Relaxed structures: CuGa2 with Ag on 3 of 7 Cu sites and Sn on 7 of 14 Ga sites

The cell and atoms relaxed within their starting symmetry. The learned potential PET-MAD chose the sites of any additives.

The crystal (Ag3Cu4Ga7Sn7), relaxed in r2SCAN:
21
Lattice="7.0202 0.0581 0.1035 1.4654 7.3491 -0.083 2.9492 2.1614 8.1093" pbc="T T T"
Ag 1.769 7.239 0.055
Sn 5.099 1.901 0.599
Ga 7.869 4.831 0.961
Cu 6.033 6.561 1.4
Sn 2.377 0.995 1.832
Ga 4.962 4.296 2.033
Cu 2.855 5.788 2.309
Ga 7.922 7.571 2.774
Ga 1.989 3.455 2.88
Cu 7.073 5.251 3.404
Ga 4.95 6.685 3.805
Sn 6.169 2.666 4.025
Cu 3.794 4.409 4.326
Ga 9.138 6.306 4.839
Sn 3.521 1.78 5.287
Ag 8.3 3.732 5.646
Sn 6.396 5.798 6.131
Sn 9.369 8.289 6.734
Ag 5.785 2.915 6.999
Sn 3.636 4.882 7.116
Ga 6.807 7.688 8.06
